Relaxed surfaces of CdZnSeS (R3m)

Miller indices refer to the conventional cell with roughly a = 4.1 Å, c = 20.1 Å. A slab's termination, or an adsorbate's site, needn't be the most stable one. Unless it was free, the lattice is the bulk crystal's, which may come from another functional.

A (11-20) slab (7 Cd, 7 S, 7 Se and 7 Zn atoms), relaxed in r2SCAN:
28
Lattice="7.0608 0 0 2.3536 6.676 0 0 0 26.6097" pbc="T T F"
S 4.673 0.95 6.977
Se 2.344 4.002 7.108
Cd 9.137 6.513 7.59
Zn 4.456 3.067 7.714
Cd 3.583 0.066 9.074
S 1.225 0.963 9.227
Zn 1.26 3.293 9.174
Se 5.96 4.093 9.285
S 4.738 0.939 11.214
Cd 0.051 0.046 11.287
Zn 4.755 3.268 11.304
Se 2.404 4.069 11.266
Cd 3.607 0.051 13.305
S 1.242 0.961 13.305
Zn 1.24 3.285 13.305
Se 5.946 4.071 13.305
Cd 0.051 0.046 15.322
Zn 4.755 3.268 15.305
Se 2.404 4.069 15.344
S 4.738 0.939 15.396
Se 5.96 4.093 17.324
S 1.225 0.963 17.383
Zn 1.26 3.293 17.435
Cd 3.583 0.066 17.536
Zn 4.456 3.067 18.896
Cd 9.137 6.513 19.02
Se 2.344 4.002 19.501
S 4.673 0.95 19.632

A (01-18) slab (7 Cd, 7 S, 7 Se and 7 Zn atoms), relaxed in r2SCAN with the first 12 atoms held:
28
Lattice="4.0766 0 0 0 11.5412 0 0 0 26.817" pbc="T T F"
Zn 2.038 2.883 11.311
Se 0 4.3 11.274
Cd 2.038 8.71 11.39
S 0 10.201 11.458
Se 2.038 1.42 13.316
Zn 0 0.003 13.353
Cd 0 5.831 13.433
S 2.038 7.321 13.501
Zn 2.038 8.665 15.395
Se 0 10.082 15.359
Cd 2.038 2.951 15.475
S 0 4.442 15.543
Se 0 10.049 7.116
S 0 4.612 7.169
Cd 2.038 3.382 7.752
Zn 2.038 8.962 7.756
Zn 0 5.714 9.193
Cd 0 0.007 9.286
Se 2.038 7.119 9.292
S 2.038 1.529 9.399
Se 2.038 7.169 17.354
Zn 0 5.761 17.483
Cd 0 0.003 17.649
S 2.038 1.532 17.583
Zn 2.038 3.348 18.957
Cd 2.038 9.022 19.168
Se 0 4.47 19.549
S 0 10.232 19.797

A (10-14) slab (10 Cd, 10 S, 10 Se and 10 Zn atoms), relaxed in r2SCAN with the first 20 atoms held:
40
Lattice="8.1531 0 0 0 8.1687 0 0 0 28.8629" pbc="T T F"
S 2.038 4.148 11.47
S 6.115 4.148 11.47
Se 2.038 8.048 11.6
Se 6.115 8.048 11.6
Cd 0 4.076 12.961
Cd 4.077 4.076 12.961
Zn 0 8.08 13.017
Zn 4.077 8.08 13.017
S 0 6.182 14.355
S 4.077 6.182 14.355
Se 0 1.913 14.485
Se 4.077 1.913 14.485
Cd 2.038 6.11 15.846
Cd 6.115 6.11 15.846
Zn 2.038 1.946 15.902
Zn 6.115 1.946 15.902
S 2.038 0.048 17.241
S 6.115 0.048 17.241
Se 2.038 3.948 17.371
Se 6.115 3.948 17.371
Cd 0 8.109 8.285
S 4.076 1.956 8.483
S 0 2.26 8.462
Zn 4.077 4.088 8.457
Se 0 5.72 8.704
Se 4.077 6.321 8.709
Cd 2.02 2.042 10.026
Cd 6.132 2.042 10.027
Zn 2.024 6.052 10.135
Zn 6.129 6.052 10.135
Cd 0.014 0.034 18.755
Cd 4.063 0.034 18.755
Zn 0.02 3.958 18.789
Zn 4.056 3.958 18.789
S 0.27 2.12 20.241
S 3.806 2.12 20.241
Se 4.28 5.978 20.255
Se 7.95 5.978 20.255
Zn 2.038 5.945 20.382
Cd 6.115 2.156 20.534
